Relaxed surfaces of W2ReGa (P4/nmm)

Miller indices refer to the conventional cell with roughly a = 3.1 Å, c = 12.2 Å. A slab's termination, or an adsorbate's site, needn't be the most stable one. Unless it was free, the lattice is the bulk crystal's, which may come from another functional.

A (001) slab with H added as an adsorbate (8 Ga, 1 H, 8 Re and 16 W atoms), relaxed in r2SCAN with the first 20 atoms held:
33
Lattice="6.3375 0 0 0 6.3375 0 0 0 25.3747" pbc="T T F"
Ga 2.377 2.377 6.163
Ga 5.545 2.377 6.163
Ga 2.377 5.545 6.163
Ga 5.545 5.545 6.163
Re 0.792 0.792 7.55
Re 3.961 0.792 7.55
Re 0.792 3.961 7.55
Re 3.961 3.961 7.55
W 2.377 2.377 9.046
W 5.545 2.377 9.046
W 2.377 5.545 9.046
W 5.545 5.545 9.046
W 0.792 0.792 10.677
W 3.961 0.792 10.677
W 0.792 3.961 10.677
W 3.961 3.961 10.677
W 2.377 2.377 12.198
W 5.545 2.377 12.198
W 2.377 5.545 12.198
W 5.545 5.545 12.198
W 0.792 0.792 13.85
W 3.961 0.792 13.825
W 0.792 3.961 13.825
W 3.961 3.961 13.828
Re 2.364 2.364 15.313
Re 5.557 2.364 15.313
Re 2.364 5.557 15.313
Re 5.557 5.557 15.313
Ga 3.961 0.792 16.694
Ga 0.792 3.961 16.694
Ga 3.961 3.961 16.692
Ga 0.792 0.792 16.969
H 0.792 0.792 18.516

A (001) slab (8 Ga, 8 Re and 16 W atoms), relaxed in HSE06+D4 with the first 20 atoms held:
32
Lattice="6.3375 0 0 0 6.3375 0 0 0 25.3747" pbc="T T F"
Ga 2.377 2.377 6.163
Ga 5.545 2.377 6.163
Ga 2.377 5.545 6.163
Ga 5.545 5.545 6.163
Re 0.792 0.792 7.55
Re 3.961 0.792 7.55
Re 0.792 3.961 7.55
Re 3.961 3.961 7.55
W 2.377 2.377 9.046
W 5.545 2.377 9.046
W 2.377 5.545 9.046
W 5.545 5.545 9.046
W 0.792 0.792 10.677
W 3.961 0.792 10.677
W 0.792 3.961 10.677
W 3.961 3.961 10.677
W 2.377 2.377 12.198
W 5.545 2.377 12.198
W 2.377 5.545 12.198
W 5.545 5.545 12.198
W 0.792 0.792 13.794
W 3.961 0.792 13.794
W 0.792 3.961 13.794
W 3.961 3.961 13.794
Re 2.377 2.377 15.27
Re 5.545 2.377 15.27
Re 2.377 5.545 15.27
Re 5.545 5.545 15.27
Ga 0.792 0.792 16.653
Ga 3.961 0.792 16.653
Ga 0.792 3.961 16.653
Ga 3.961 3.961 16.653

A (001) slab with H added as an adsorbate (8 Ga, 1 H, 8 Re and 16 W atoms), relaxed in HSE06+D4 with the first 20 atoms held:
33
Lattice="6.3375 0 0 0 6.3375 0 0 0 25.3747" pbc="T T F"
Ga 2.377 2.377 6.163
Ga 5.545 2.377 6.163
Ga 2.377 5.545 6.163
Ga 5.545 5.545 6.163
Re 0.792 0.792 7.55
Re 3.961 0.792 7.55
Re 0.792 3.961 7.55
Re 3.961 3.961 7.55
W 2.377 2.377 9.046
W 5.545 2.377 9.046
W 2.377 5.545 9.046
W 5.545 5.545 9.046
W 0.792 0.792 10.677
W 3.961 0.792 10.677
W 0.792 3.961 10.677
W 3.961 3.961 10.677
W 2.377 2.377 12.198
W 5.545 2.377 12.198
W 2.377 5.545 12.198
W 5.545 5.545 12.198
W 0.792 0.792 13.823
W 3.961 0.792 13.793
W 0.792 3.961 13.793
W 3.961 3.961 13.794
Re 2.368 2.368 15.256
Re 5.554 2.368 15.256
Re 2.368 5.554 15.256
Re 5.554 5.554 15.256
Ga 3.961 0.792 16.631
Ga 0.792 3.961 16.631
Ga 3.961 3.961 16.623
Ga 0.792 0.792 16.91
H 0.792 0.792 18.464
